Relaxed structures from a DFT study of Sn on Si's site at the triple Shockley stacking fault (5,3) on (0001) in SiC (P63mc); 4H polytype

They can include metastable forms, forms that only their symmetry keeps from distorting, and reference structures, such as a clean host or a free molecule. Many lattices were held, and may come from another functional. Learned potentials proposed many of the starting structures, and made any amorphous part.

A periodic cell with the fault and a point defect at one site (144 C, 143 Si and 1 Sn atoms), relaxed in r2SCAN:
288
Lattice="9.2277 -5.3276 0 0 10.6552 0 -1.538 -0.8879 30.1988" pbc="T T T"
Si 4.614 -2.664 0.015
Si 7.69 -2.664 0.017
Si 0.001 0 0.015
Si 3.076 -0.001 0.015
Si 6.153 -0.001 0.015
Si 1.538 2.664 0.015
Si 4.614 2.664 0.014
Si 7.691 2.664 0.015
Si 0 5.328 0.015
Si 3.076 5.328 0.015
Si 6.153 5.328 0.015
Si 1.539 7.991 0.017
C 4.615 -2.664 1.906
C 7.691 -2.664 1.907
C 0.002 0 1.906
C 3.077 0 1.906
C 6.153 0 1.906
C 1.539 2.664 1.906
C 4.615 2.664 1.905
C 7.691 2.664 1.906
C 0.001 5.328 1.906
C 3.077 5.328 1.906
C 6.153 5.328 1.906
C 1.539 7.992 1.907
Si 6.153 -3.552 2.53
Si 1.539 -0.888 2.53
Si 4.615 -0.888 2.529
Si 7.691 -0.888 2.53
Si 0.001 1.776 2.53
Si 3.077 1.776 2.529
Si 6.153 1.776 2.529
Si 1.539 4.44 2.529
Si 4.615 4.44 2.529
Si 7.691 4.44 2.529
Si 0.001 7.104 2.53
Si 3.077 7.104 2.53
C 6.153 -3.552 4.414
C 1.539 -0.887 4.414
C 4.615 -0.888 4.414
C 7.691 -0.888 4.414
C 0.001 1.776 4.414
C 3.077 1.776 4.413
C 6.153 1.776 4.413
C 1.539 4.44 4.414
C 4.615 4.44 4.413
C 7.691 4.44 4.414
C 0.001 7.104 4.414
C 3.077 7.104 4.414
Si 7.691 -4.44 5.044
Si 3.077 -1.776 5.044
Si 6.153 -1.776 5.044
Si 1.539 0.888 5.044
Si 4.615 0.888 5.044
Si 7.691 0.888 5.044
Si 0.001 3.552 5.044
Si 3.077 3.552 5.044
Si 6.153 3.552 5.044
Si 1.539 6.216 5.044
Si 4.615 6.216 5.044
Si 0.001 8.88 5.044
C 7.69 -4.44 6.935
C 3.076 -1.776 6.935
C 6.152 -1.776 6.935
C 1.539 0.888 6.935
C 4.614 0.888 6.934
C 7.69 0.888 6.934
C 0 3.552 6.935
C 3.076 3.551 6.934
C 6.152 3.552 6.935
C 1.539 6.215 6.935
C 4.614 6.215 6.934
C 0.001 8.88 6.935
Si 6.152 -3.552 7.558
Si 1.539 -0.888 7.558
Si 4.614 -0.888 7.558
Si 7.69 -0.888 7.558
Si 0.001 1.776 7.558
Si 3.076 1.776 7.559
Si 6.152 1.776 7.558
Si 1.539 4.439 7.558
Si 4.614 4.439 7.558
Si 7.69 4.44 7.558
Si 0 7.104 7.558
Si 3.077 7.103 7.558
C 6.152 -3.552 9.443
C 1.539 -0.888 9.443
C 4.614 -0.888 9.443
C 7.69 -0.888 9.443
C 0.001 1.776 9.443
C 3.076 1.776 9.444
C 6.152 1.776 9.443
C 1.539 4.439 9.443
C 4.614 4.439 9.443
C 7.69 4.44 9.443
C 0.001 7.104 9.443
C 3.076 7.103 9.443
Si 4.615 -2.663 10.068
Si 7.691 -2.664 10.068
Si 0.001 0 10.069
Si 3.077 0 10.07
Si 6.152 0 10.069
Si 1.539 2.664 10.07
Si 4.614 2.664 10.07
Si 7.69 2.664 10.068
Si 0.001 5.328 10.068
Si 3.077 5.327 10.069
Si 6.152 5.328 10.068
Si 1.539 7.992 10.068
C 4.615 -2.663 11.953
C 7.691 -2.664 11.953
C 0.001 0 11.956
C 3.077 0 11.956
C 6.152 0 11.956
C 1.539 2.664 11.956
C 4.614 2.664 11.956
C 7.69 2.663 11.953
C 0.002 5.327 11.953
C 3.077 5.327 11.956
C 6.152 5.327 11.953
C 1.539 7.992 11.953
Si 7.689 -4.441 12.578
Si 3.077 -1.776 12.58
Si 6.154 -1.776 12.578
Si 1.54 0.888 12.583
Si 4.614 0.888 12.583
Si 7.692 0.887 12.578
Si 0.001 3.552 12.58
Si 3.077 3.551 12.583
Si 6.153 3.552 12.58
Si 1.539 6.217 12.578
Si 4.614 6.217 12.578
Si -0.001 8.879 12.578
C 7.688 -4.442 14.463
C 3.077 -1.776 14.466
C 6.156 -1.777 14.463
C 1.539 0.888 14.472
C 4.615 0.888 14.472
C 7.694 0.886 14.463
C 0.001 3.552 14.466
C 3.077 3.551 14.471
C 6.153 3.552 14.466
C 1.54 6.219 14.463
C 4.615 6.219 14.463
C -0.002 8.878 14.463
Si 6.153 -3.552 15.09
Si 1.534 -0.892 15.087
Si 4.62 -0.892 15.087
Si 7.692 -0.888 15.093
Si -0.005 1.774 15.087
Si 3.077 1.776 15.105
Si 6.159 1.774 15.087
Si 1.538 4.446 15.087
Si 4.616 4.446 15.087
Si 7.69 4.439 15.093
Si 0.001 7.104 15.09
Si 3.077 7.105 15.093
C 6.152 -3.552 16.976
C 1.529 -0.898 16.967
C 4.624 -0.898 16.967
C 7.69 -0.888 16.982
C -0.012 1.772 16.967
C 3.077 1.776 17.009
C 6.165 1.772 16.967
C 7.691 4.439 16.982
C 1.535 4.452 16.967
C 4.618 4.452 16.967
C 0.001 7.103 16.976
C 3.077 7.103 16.982
Si 4.617 -2.671 17.613
Si 7.683 -2.663 17.613
Si 0.002 0 17.609
Si 3.076 -0.037 17.587
Si 6.151 0 17.609
Si 1.506 2.682 17.587
Si 4.646 2.682 17.587
Si 7.698 2.664 17.613
Si -0.004 5.333 17.613
Si 3.077 5.326 17.609
Si 6.157 5.333 17.613
Si 1.536 7.984 17.613
C 3.076 -0.19 19.445
C 1.374 2.758 19.445
C 4.778 2.758 19.446
C 4.622 -2.695 19.509
C 7.659 -2.657 19.509
C 0.008 0.004 19.507
C 6.144 0.004 19.507
C 7.72 2.671 19.51
C -0.022 5.349 19.509
C 3.076 5.318 19.507
C 6.174 5.349 19.51
C 1.529 7.96 19.509
Si 6.151 -3.553 20.14
Si 1.524 -0.932 20.132
Si 4.628 -0.932 20.132
Si 7.682 -0.885 20.135
Si -0.044 1.785 20.132
Sn 3.076 1.775 20.147
Si 6.196 1.785 20.132
Si 7.697 4.443 20.135
Si 1.508 4.472 20.132
Si 4.644 4.472 20.132
Si 0 7.103 20.14
Si 3.076 7.094 20.135
C 6.151 -3.553 22.031
C 1.537 -0.888 22.027
C 4.613 -0.888 22.028
C 7.688 -0.889 22.026
C 0 1.774 22.027
C 6.15 1.774 22.028
C 1.538 4.438 22.027
C 4.612 4.438 22.028
C 7.69 4.439 22.026
C -0.001 7.102 22.031
C 3.075 7.102 22.026
C 3.075 1.775 22.237
Si 7.688 -4.442 22.658
Si 3.075 -1.777 22.656
Si 6.153 -1.777 22.658
Si 1.52 0.877 22.703
Si 4.63 0.877 22.704
Si 7.69 0.886 22.658
Si -0.001 3.551 22.656
Si 3.075 3.57 22.704
Si 6.152 3.551 22.656
Si 1.538 6.216 22.658
Si 4.613 6.216 22.658
Si -0.002 8.878 22.658
C 7.688 -4.442 24.547
C 3.076 -1.776 24.546
C 6.154 -1.777 24.547
C 7.69 0.885 24.547
C 0 3.551 24.546
C 6.151 3.55 24.546
C 1.539 6.217 24.547
C 4.612 6.217 24.547
C -0.003 8.879 24.547
C 1.522 0.878 24.579
C 4.628 0.879 24.579
C 3.076 3.568 24.579
Si 4.615 -2.663 25.178
Si 7.69 -2.666 25.178
Si -0.009 -0.006 25.194
Si 3.075 -0.003 25.189
Si 6.16 -0.006 25.194
Si 1.535 2.664 25.189
Si 4.616 2.664 25.189
Si 7.689 2.661 25.178
Si 0.002 5.327 25.178
Si 3.076 5.337 25.194
Si 6.15 5.327 25.178
Si 1.536 7.992 25.178
C 4.615 -2.663 27.071
C 7.691 -2.666 27.071
C -0.006 -0.004 27.081
C 3.076 -0.001 27.078
C 6.157 -0.004 27.081
C 1.537 2.664 27.078
C 4.615 2.664 27.078
C 7.689 2.662 27.071
C 0.002 5.327 27.071
C 3.076 5.334 27.081
C 6.15 5.327 27.071
C 1.537 7.992 27.071
Si 7.687 -4.441 27.699
Si 3.076 -1.777 27.698
Si 6.154 -1.778 27.699
Si 1.536 0.886 27.699
Si 4.616 0.886 27.699
Si 7.692 0.887 27.699
Si 0 3.552 27.698
Si 3.076 3.554 27.699
Si 6.153 3.552 27.698
Si 1.537 6.218 27.699
Si 4.615 6.218 27.699
Si -0.002 8.877 27.699
C 7.689 -4.439 29.584
C 3.076 -1.777 29.583
C 6.153 -1.777 29.584
C 1.538 0.888 29.583
C 4.615 0.888 29.583
C 7.691 0.888 29.584
C 0 3.552 29.583
C 3.076 3.552 29.583
C 6.153 3.552 29.583
C 1.538 6.216 29.584
C 4.615 6.216 29.584
C 0 8.878 29.584

A periodic cell with the fault and a point defect at one site (144 C, 143 Si and 1 Sn atoms), relaxed in r2SCAN:
288
Lattice="9.2277 -5.3276 0 0 10.6552 0 -1.538 -0.8879 30.1988" pbc="T T T"
Si 7.683 -2.664 -0.001
Si 9.224 0.004 0
Si 7.697 2.664 0
Si 6.157 5.332 -0.001
Si 1.535 7.984 -0.001
Si 4.617 7.984 0
C 3.075 -0.191 1.831
C 1.374 2.757 1.831
C 4.778 2.757 1.831
C 4.622 -2.695 1.896
C 7.66 -2.657 1.896
C 0.008 0.003 1.894
C 6.143 0.003 1.894
C 7.72 2.67 1.896
C -0.022 5.348 1.896
C 3.076 5.317 1.894
C 6.174 5.348 1.896
C 1.53 7.96 1.895
Si 6.152 -3.553 2.526
Si 1.524 -0.933 2.519
Si 4.627 -0.933 2.519
Si 7.682 -0.885 2.523
Si -0.044 1.784 2.519
Sn 3.076 1.774 2.533
Si 6.196 1.784 2.518
Si 7.697 4.443 2.522
Si 1.507 4.471 2.519
Si 4.644 4.471 2.519
Si 0 7.102 2.526
Si 3.076 7.093 2.522
C 6.151 -3.553 4.415
C 1.538 -0.888 4.414
C 4.613 -0.888 4.414
C 7.688 -0.888 4.413
C 0 1.775 4.414
C 6.15 1.775 4.414
C 1.538 4.438 4.414
C 4.613 4.438 4.414
C 7.69 4.439 4.413
C -0.001 7.103 4.415
C 3.075 7.101 4.413
C 3.075 1.775 4.621
Si 7.688 -4.44 5.049
Si 3.075 -1.778 5.049
Si 6.151 -1.778 5.049
Si 7.69 0.887 5.049
Si -0.002 3.551 5.049
Si 6.152 3.551 5.049
Si 1.536 6.215 5.049
Si 4.614 6.215 5.049
Si -0.001 8.877 5.049
Si 1.52 0.877 5.094
Si 4.631 0.877 5.094
Si 3.075 3.571 5.094
C 7.686 -4.441 6.943
C 3.074 -1.775 6.944
C 6.151 -1.778 6.943
C 7.69 0.887 6.943
C 0 3.55 6.945
C 6.149 3.55 6.945
C 1.536 6.216 6.943
C 4.613 6.217 6.943
C -0.003 8.877 6.943
C 1.521 0.878 6.975
C 4.628 0.878 6.974
C 3.074 3.568 6.974
Si 6.15 -3.553 7.568
Si 1.533 -0.895 7.58
Si 4.616 -0.895 7.58
Si 7.689 -0.889 7.568
Si -0.008 1.775 7.58
Si 3.075 1.775 7.574
Si 6.157 1.775 7.58
Si 1.533 4.445 7.58
Si 4.616 4.445 7.58
Si 7.688 4.438 7.569
Si -0.002 7.103 7.568
Si 3.074 7.104 7.568
C 6.15 -3.552 9.456
C 1.536 -0.892 9.463
C 4.612 -0.892 9.463
C 7.687 -0.888 9.456
C -0.005 1.778 9.463
C 3.074 1.776 9.46
C 6.154 1.777 9.463
C 1.533 4.441 9.463
C 4.615 4.441 9.463
C 7.689 4.44 9.456
C -0.002 7.103 9.456
C 3.074 7.102 9.456
Si 4.612 -2.667 10.086
Si 7.686 -2.663 10.086
Si -0.002 0 10.085
Si 3.074 -0.001 10.086
Si 6.15 0 10.085
Si 1.536 2.664 10.086
Si 4.613 2.664 10.086
Si 7.69 2.665 10.086
Si -0.004 5.328 10.086
Si 3.074 5.327 10.085
Si 6.152 5.328 10.086
Si 1.536 7.989 10.086
C 4.613 -2.665 11.971
C 7.687 -2.662 11.971
C -0.001 0.001 11.971
C 3.075 0 11.971
C 6.151 0.001 11.971
C 1.537 2.665 11.971
C 4.613 2.665 11.971
C 7.69 2.665 11.971
C -0.002 5.329 11.971
C 3.075 5.328 11.971
C 6.152 5.329 11.971
C 1.537 7.99 11.971
Si 7.689 -4.439 12.597
Si 3.075 -1.776 12.596
Si 6.15 -1.775 12.597
Si 1.537 0.889 12.596
Si 4.613 0.889 12.596
Si 7.688 0.889 12.597
Si -0.002 3.553 12.596
Si 3.075 3.552 12.596
Si 6.151 3.553 12.596
Si 1.537 6.215 12.597
Si 4.613 6.215 12.597
Si 0 8.88 12.597
C 7.69 -4.438 14.482
C 3.076 -1.775 14.482
C 6.151 -1.775 14.483
C 1.538 0.889 14.482
C 4.614 0.889 14.482
C 7.689 0.889 14.483
C 0 3.553 14.482
C 3.076 3.553 14.482
C 6.152 3.553 14.482
C 1.538 6.216 14.483
C 4.614 6.216 14.482
C 0 8.88 14.482
Si 6.152 -3.551 15.107
Si 1.538 -0.887 15.107
Si 4.613 -0.887 15.107
Si 7.689 -0.887 15.107
Si 0 1.777 15.107
Si 3.076 1.777 15.107
Si 6.151 1.777 15.107
Si 1.538 4.44 15.107
Si 4.614 4.44 15.107
Si 7.69 4.441 15.107
Si 0 7.104 15.108
Si 3.076 7.104 15.107
C 6.153 -3.551 16.992
C 1.539 -0.887 16.992
C 4.614 -0.887 16.992
C 7.69 -0.887 16.992
C 0.001 1.777 16.992
C 3.076 1.777 16.992
C 6.152 1.777 16.992
C 1.539 4.441 16.992
C 4.614 4.441 16.992
C 7.691 4.441 16.992
C 0.001 7.105 16.993
C 3.076 7.105 16.992
Si 4.614 -2.663 17.622
Si 7.69 -2.663 17.622
Si 0.001 0.001 17.622
Si 3.077 0.001 17.623
Si 6.152 0.001 17.622
Si 1.539 2.665 17.623
Si 4.614 2.665 17.622
Si 7.69 2.665 17.622
Si 0.001 5.329 17.622
Si 3.076 5.329 17.622
Si 6.152 5.329 17.622
Si 1.539 7.993 17.622
C 4.615 -2.663 19.513
C 7.691 -2.663 19.513
C 0.001 0.001 19.513
C 3.077 0.001 19.513
C 6.153 0.001 19.513
C 1.539 2.665 19.513
C 4.615 2.665 19.513
C 7.691 2.665 19.513
C 0.002 5.329 19.513
C 3.077 5.329 19.513
C 6.153 5.328 19.513
C 1.539 7.993 19.513
Si 6.153 -3.551 20.136
Si 1.539 -0.887 20.137
Si 4.615 -0.887 20.136
Si 7.691 -0.887 20.136
Si 0.001 1.777 20.137
Si 3.077 1.777 20.137
Si 6.153 1.776 20.136
Si 1.539 4.441 20.136
Si 4.615 4.44 20.136
Si 7.691 4.441 20.136
Si 0.001 7.105 20.136
Si 3.077 7.105 20.136
C 6.153 -3.552 22.02
C 1.539 -0.888 22.022
C 4.615 -0.888 22.021
C 7.691 -0.888 22.02
C 0.001 1.776 22.022
C 3.077 1.776 22.022
C 6.152 1.776 22.02
C 1.539 4.44 22.021
C 4.614 4.439 22.02
C 7.691 4.44 22.021
C 0.001 7.104 22.02
C 3.077 7.104 22.02
Si 7.691 -4.44 22.647
Si 3.077 -1.776 22.647
Si 6.153 -1.776 22.645
Si 1.539 0.888 22.648
Si 4.615 0.888 22.647
Si 7.691 0.888 22.645
Si 0.001 3.552 22.647
Si 3.076 3.552 22.647
Si 6.152 3.552 22.645
Si 1.539 6.216 22.645
Si 4.615 6.216 22.645
Si 0.001 8.88 22.647
C 7.691 -4.44 24.533
C 3.077 -1.776 24.533
C 6.153 -1.777 24.529
C 1.539 0.888 24.534
C 4.615 0.887 24.533
C 7.691 0.887 24.529
C 0.001 3.551 24.533
C 3.076 3.551 24.533
C 6.152 3.551 24.529
C 1.539 6.216 24.529
C 4.615 6.215 24.529
C 0.001 8.879 24.533
Si 4.616 -2.665 25.159
Si 7.69 -2.664 25.162
Si 0.002 0 25.164
Si 3.076 0 25.164
Si 6.154 -0.002 25.159
Si 1.539 2.663 25.165
Si 4.615 2.664 25.162
Si 7.689 2.663 25.159
Si 0.001 5.329 25.16
Si 3.077 5.329 25.16
Si 6.151 5.326 25.159
Si 1.539 7.991 25.162
C 4.619 -2.666 27.049
C 6.156 -0.004 27.049
C 7.687 2.661 27.049
C 0.002 5.331 27.049
C 3.076 5.331 27.049
C 6.149 5.324 27.049
C 7.691 -2.665 27.053
C 0.001 -0.001 27.058
C 3.076 -0.001 27.058
C 1.539 2.663 27.058
C 4.614 2.663 27.053
C 1.539 7.991 27.052
Si 7.684 -4.443 27.672
Si 3.082 -1.781 27.671
Si 6.154 -1.778 27.678
Si 1.539 0.887 27.69
Si 4.621 0.885 27.672
Si 7.691 0.887 27.675
Si 6.151 3.55 27.678
Si 0 3.557 27.672
Si 3.078 3.557 27.672
Si 1.539 6.216 27.678
Si 4.615 6.215 27.675
Si -0.004 8.874 27.671
C 7.677 -4.444 29.551
C 3.086 -1.787 29.551
C 6.152 -1.777 29.567
C 1.538 0.886 29.593
C 4.627 0.883 29.551
C 7.69 0.887 29.561
C -0.003 3.563 29.551
C 3.08 3.564 29.551
C 6.153 3.551 29.566
C 1.538 6.214 29.567
C 4.614 6.214 29.561
C -0.009 8.869 29.551
Si -1.537 -0.889 30.194
Si 1.538 -0.927 30.172
Si 4.613 -0.889 30.194
Si -0.032 1.793 30.172
Si 3.109 1.793 30.171
Si 1.538 4.437 30.195

A periodic cell with the fault and a point defect at one site (144 C, 143 Si and 1 Sn atoms), relaxed in r2SCAN:
288
Lattice="9.2277 -5.3276 0 0 10.6552 0 -1.538 -0.8879 30.1988" pbc="T T T"
Si 4.625 -2.669 0.006
Si 7.682 -2.618 0
Sn 0.001 0.001 0.011
Si 3.121 -0.015 0
Si 6.153 0.001 0.005
Si 7.656 2.634 0
Si 1.548 2.71 0.001
Si 4.605 2.659 0.006
Si 0.001 5.34 0.006
Si 3.077 5.328 0.005
Si 6.109 5.313 0.001
Si 1.574 7.962 0
C 4.619 -2.664 1.902
C 7.696 -2.661 1.901
C 3.077 -0.003 1.901
C 6.154 0.001 1.903
C 1.535 2.666 1.902
C 4.613 2.663 1.902
C 7.688 2.668 1.901
C 0.002 5.332 1.902
C 3.078 5.329 1.903
C 6.155 5.324 1.902
C 1.543 7.996 1.901
C 0.002 0.001 2.105
Si 6.157 -3.552 2.526
Si 4.618 -0.889 2.53
Si 7.693 -0.884 2.53
Si 3.075 1.775 2.526
Si 6.151 1.776 2.53
Si 1.539 4.444 2.53
Si 4.614 4.438 2.53
Si 0.002 7.108 2.526
Si 3.081 7.104 2.53
Si 1.557 -0.897 2.577
Si 0.002 1.797 2.577
Si 7.675 4.431 2.577
C 6.156 -3.552 4.416
C 4.618 -0.889 4.419
C 7.693 -0.884 4.419
C 3.076 1.776 4.416
C 6.151 1.777 4.418
C 1.539 4.444 4.419
C 4.614 4.439 4.418
C 0.002 7.107 4.416
C 3.081 7.105 4.419
C 1.554 -0.895 4.451
C 0.002 1.794 4.451
C 7.677 4.433 4.451
Si 6.156 -1.775 5.05
Si 4.614 0.887 5.05
Si 7.69 0.891 5.05
Si 3.075 3.553 5.05
Si 1.541 6.219 5.05
Si 4.617 6.215 5.05
Si 7.69 -4.437 5.062
Si 3.087 -1.78 5.066
Si 1.542 0.89 5.062
Si 6.144 3.548 5.065
Si 0.002 3.564 5.066
Si 0.002 8.878 5.062
C 6.155 -1.775 6.943
C 4.614 0.888 6.943
C 7.69 0.891 6.943
C 3.075 3.553 6.943
C 1.54 6.218 6.943
C 4.616 6.215 6.943
C 7.69 -4.438 6.951
C 3.083 -1.778 6.953
C 1.54 0.889 6.951
C 6.148 3.55 6.953
C 0.001 3.559 6.953
C 0.001 8.88 6.951
Si 6.152 -3.551 7.57
Si 1.541 -0.888 7.572
Si 4.618 -0.888 7.571
Si 7.69 -0.884 7.571
Si 0.001 1.779 7.572
Si 3.077 1.777 7.57
Si 6.151 1.775 7.571
Si 1.54 4.443 7.571
Si 4.612 4.44 7.571
Si 7.689 4.439 7.572
Si 0.001 7.104 7.57
Si 3.079 7.103 7.571
C 6.152 -3.55 9.456
C 1.539 -0.888 9.457
C 4.616 -0.887 9.456
C 7.689 -0.886 9.456
C 0.001 1.777 9.457
C 3.077 1.777 9.456
C 6.152 1.775 9.456
C 1.54 4.441 9.456
C 4.613 4.441 9.456
C 7.69 4.44 9.457
C 0.001 7.103 9.456
C 3.077 7.103 9.456
Si 4.614 -2.663 10.082
Si 7.69 -2.662 10.082
Si 0.001 0.001 10.082
Si 3.077 0.001 10.082
Si 6.153 0.001 10.084
Si 1.539 2.665 10.082
Si 4.615 2.665 10.082
Si 7.69 2.664 10.082
Si 0.001 5.328 10.082
Si 3.077 5.328 10.084
Si 6.152 5.329 10.082
Si 1.539 7.992 10.082
C 4.614 -2.663 11.968
C 7.69 -2.663 11.968
C 0.001 0.001 11.967
C 3.077 0.001 11.968
C 6.152 0.001 11.969
C 1.539 2.665 11.967
C 4.615 2.665 11.968
C 7.69 2.664 11.967
C 0.001 5.328 11.968
C 3.077 5.329 11.969
C 6.152 5.329 11.968
C 1.539 7.992 11.968
Si 7.69 -4.439 12.593
Si 3.076 -1.775 12.593
Si 6.152 -1.775 12.594
Si 1.539 0.889 12.593
Si 4.615 0.889 12.594
Si 7.69 0.889 12.594
Si 0.001 3.552 12.593
Si 3.077 3.553 12.593
Si 6.153 3.553 12.593
Si 1.538 6.216 12.594
Si 4.614 6.217 12.593
Si 0.001 8.88 12.593
C 7.69 -4.439 14.479
C 3.076 -1.775 14.479
C 6.152 -1.775 14.479
C 1.538 0.889 14.479
C 4.614 0.889 14.479
C 7.69 0.888 14.479
C 0 3.552 14.479
C 3.076 3.552 14.479
C 6.152 3.552 14.479
C 1.538 6.216 14.479
C 4.614 6.216 14.479
C 0 8.88 14.479
Si 6.152 -3.551 15.104
Si 1.538 -0.887 15.104
Si 4.614 -0.887 15.104
Si 7.69 -0.888 15.104
Si 0 1.776 15.104
Si 3.076 1.776 15.104
Si 6.152 1.777 15.104
Si 1.538 4.44 15.104
Si 4.614 4.44 15.104
Si 7.69 4.44 15.104
Si 0 7.104 15.104
Si 3.076 7.104 15.104
C 6.152 -3.552 16.989
C 1.538 -0.888 16.989
C 4.614 -0.888 16.989
C 7.69 -0.888 16.989
C 0 1.776 16.989
C 3.076 1.776 16.989
C 6.152 1.777 16.989
C 1.538 4.44 16.989
C 4.614 4.44 16.989
C 7.69 4.44 16.99
C 0 7.104 16.989
C 3.076 7.104 16.989
Si 4.614 -2.664 17.619
Si 7.69 -2.664 17.619
Si 0 0 17.62
Si 3.075 0 17.619
Si 6.152 0.001 17.619
Si 1.538 2.664 17.619
Si 4.614 2.664 17.619
Si 7.69 2.664 17.62
Si 0 5.328 17.619
Si 3.076 5.328 17.619
Si 6.152 5.328 17.62
Si 1.538 7.992 17.619
C 4.613 -2.664 19.509
C 7.689 -2.664 19.51
C -0.001 0 19.51
C 3.075 0 19.509
C 6.151 0 19.509
C 1.537 2.663 19.509
C 4.613 2.664 19.51
C 7.689 2.664 19.51
C -0.001 5.328 19.509
C 3.076 5.328 19.509
C 6.151 5.328 19.511
C 1.537 7.991 19.51
Si 6.151 -3.552 20.134
Si 1.537 -0.888 20.134
Si 4.613 -0.888 20.131
Si 7.689 -0.888 20.133
Si -0.001 1.776 20.134
Si 3.075 1.776 20.133
Si 6.151 1.776 20.134
Si 1.537 4.44 20.131
Si 4.613 4.44 20.134
Si 7.689 4.44 20.135
Si -0.001 7.103 20.134
Si 3.076 7.103 20.133
C 6.151 -3.552 22.019
C 1.537 -0.889 22.019
C 4.613 -0.888 22.014
C 7.688 -0.888 22.018
C -0.001 1.776 22.019
C 3.074 1.775 22.018
C 6.15 1.775 22.019
C 1.537 4.439 22.014
C 4.612 4.439 22.019
C 7.688 4.439 22.02
C -0.001 7.103 22.019
C 3.075 7.103 22.018
Si 7.689 -4.44 22.646
Si 3.077 -1.776 22.642
Si 6.149 -1.775 22.642
Si 1.536 0.887 22.645
Si 4.612 0.885 22.642
Si 7.688 0.888 22.645
Si 0 3.553 22.642
Si 3.072 3.551 22.642
Si 6.15 3.551 22.646
Si 1.538 6.213 22.642
Si 4.613 6.215 22.645
Si -0.001 8.879 22.646
C 7.689 -4.437 24.532
C 3.08 -1.776 24.525
C 6.149 -1.772 24.525
C 1.536 0.887 24.531
C 4.611 0.884 24.525
C 7.689 0.888 24.531
C 6.149 3.55 24.532
C 0.002 3.555 24.525
C 3.07 3.551 24.525
C 1.54 6.211 24.525
C 4.614 6.215 24.531
C 0.002 8.877 24.532
Si 4.616 -2.664 25.161
Si 7.689 -2.653 25.15
Si 0 0 25.162
Si 3.074 -0.003 25.161
Si 6.15 0.002 25.161
Si 1.534 2.663 25.161
Si 4.603 2.658 25.15
Si 7.689 2.663 25.162
Si 0.001 5.33 25.161
Si 3.077 5.325 25.161
Si 6.151 5.327 25.162
Si 1.547 7.985 25.15
C 7.69 -2.638 27.031
C 4.592 2.651 27.031
C 1.56 7.979 27.031
C 4.622 -2.665 27.055
C -0.002 -0.001 27.058
C 3.071 -0.006 27.055
C 6.149 0.007 27.055
C 1.53 2.662 27.055
C 7.69 2.666 27.058
C 0.003 5.335 27.055
C 3.081 5.322 27.055
C 6.154 5.327 27.058
Si 7.69 -4.405 27.65
Si 3.085 -1.782 27.679
Si 6.153 -1.766 27.679
Si 1.535 0.886 27.684
Si 4.605 0.884 27.679
Si 7.69 0.892 27.684
Si 3.068 3.546 27.679
Si 6.121 3.534 27.65
Si -0.001 3.562 27.679
Si 1.547 6.211 27.679
Si 4.617 6.213 27.684
Si 0.031 8.862 27.65
C 7.691 -4.251 29.503
C 5.99 3.458 29.504
C 0.164 8.786 29.503
C 3.108 -1.786 29.569
C 6.147 -1.743 29.569
C 1.53 0.883 29.574
C 4.59 0.868 29.57
C 7.691 0.899 29.574
C 3.046 3.541 29.57
C 0.007 3.585 29.569
C 1.564 6.196 29.569
C 4.624 6.211 29.574
